Relaxed crystal structures

RbNH2SO3 (Pbca), relaxed in r2SCAN:
{"group": "Pbca", "cell": {"a": 7.398, "b": 7.793, "c": 14.524}, "sites": [["Rb", "8c", 0.1296, 0.1433, 0.083], ["N", "8c", -0.0001, 0.5087, 0.8261], ["H", "8c", 0.082, 0.5328, 0.226], ["H", "8c", 0.0837, 0.6038, 0.8026], ["S", "8c", 0.1242, 0.1551, 0.3622], ["O", "8c", 0.0068, 0.7119, 0.6147], ["O", "8c", 0.2252, 0.0914, 0.4414], ["O", "8c", 0.2458, 0.2068, 0.2867]]}

RbHSO3 (R3m), relaxed in r2SCAN:
{"group": "R3m", "cell": {"a": 5.971, "c": 8.862}, "sites": [["Rb", "3a", 0, 0, 0], ["S", "3a", 0, 0, 0.4616], ["H", "3a", 0, 0, 0.6129], ["O", "9b", 0.1362, -0.1362, 0.4162]]}

RbNH2SO3 (Cm), relaxed in r2SCAN:
{"group": "Cm", "cell": {"a": 8.686, "b": 5.578, "c": 5.224, "beta": 110.74}, "sites": [["Rb", "2a", 0.564, 0, 0.559], ["S", "2a", -0.0142, 0, -0.0251], ["N", "2a", 0.1815, 0, 0.179], ["O", "2a", 0.974, 0, 0.6878], ["O", "4b", 0.9182, 0.2202, 0.044], ["H", "4b", 0.2386, 0.1447, 0.1313]]}

RbAlH4 (F-43m), relaxed in r2SCAN:
{"group": "F-43m", "cell": {"a": 8.124}, "sites": [["Rb", "4a", 0, 0, 0], ["Al", "4c", 0.25, 0.25, 0.25], ["H", "16e", 0.3653, 0.3653, 0.3653]]}

CsRb2(BH4)3 (Imm2), relaxed in r2SCAN:
{"group": "Imm2", "cell": {"a": 5.257, "b": 15.809, "c": 7.437}, "sites": [["Cs", "2a", 0, 0, 0], ["Rb", "4d", 0, 0.3312, -0.0019], ["B", "2b", 0, 0.5, 0.226], ["B", "4d", 0, 0.1731, 0.2591], ["H", "4d", 0, 0.4368, 0.3218], ["H", "4c", 0.1908, 0.5, 0.1315], ["H", "4d", 0, 0.1102, 0.3552], ["H", "4d", 0, 0.2369, 0.3528], ["H", "8e", 0.1903, 0.1726, 0.1636]]}

CsRb2(BH4)3 (Imm2), relaxed in PBE0:
{"group": "Imm2", "cell": {"a": 5.274, "b": 15.869, "c": 7.458}, "sites": [["Cs", "2a", 0, 0, 0], ["Rb", "4d", 0, 0.3313, -0.0012], ["B", "2b", 0, 0.5, 0.2278], ["B", "4d", 0, 0.1727, 0.2587], ["H", "4d", 0, 0.437, 0.3233], ["H", "4c", 0.1903, 0.5, 0.1334], ["H", "4d", 0, 0.11, 0.355], ["H", "4d", 0, 0.2364, 0.352], ["H", "8e", 0.1898, 0.1721, 0.1635]]}

RbAl(SO3)(OH)2 (Ama2), relaxed in r2SCAN:
{"group": "Ama2", "cell": {"a": 5.809, "b": 12.454, "c": 6.842}, "sites": [["Al", "4a", 0, 0, 0], ["Rb", "4b", 0.25, 0.3472, 0.0488], ["S", "4b", 0.25, 0.79, 0.0813], ["O", "4b", 0.25, 0.6791, 0.9936], ["O", "8c", 0.0404, 0.8479, 0.987], ["O", "4b", 0.25, 0.0087, 0.1838], ["O", "4b", 0.25, 0.015, 0.8191], ["H", "4b", 0.25, 0.073, 0.2635], ["H", "4b", 0.25, 0.0808, 0.744]]}

RbBH4 (F-43m), relaxed in r2SCAN:
{"group": "F-43m", "cell": {"a": 7.296}, "sites": [["Rb", "4a", 0, 0, 0], ["B", "4c", 0.25, 0.25, 0.25], ["H", "16e", 0.347, 0.347, 0.347]]}
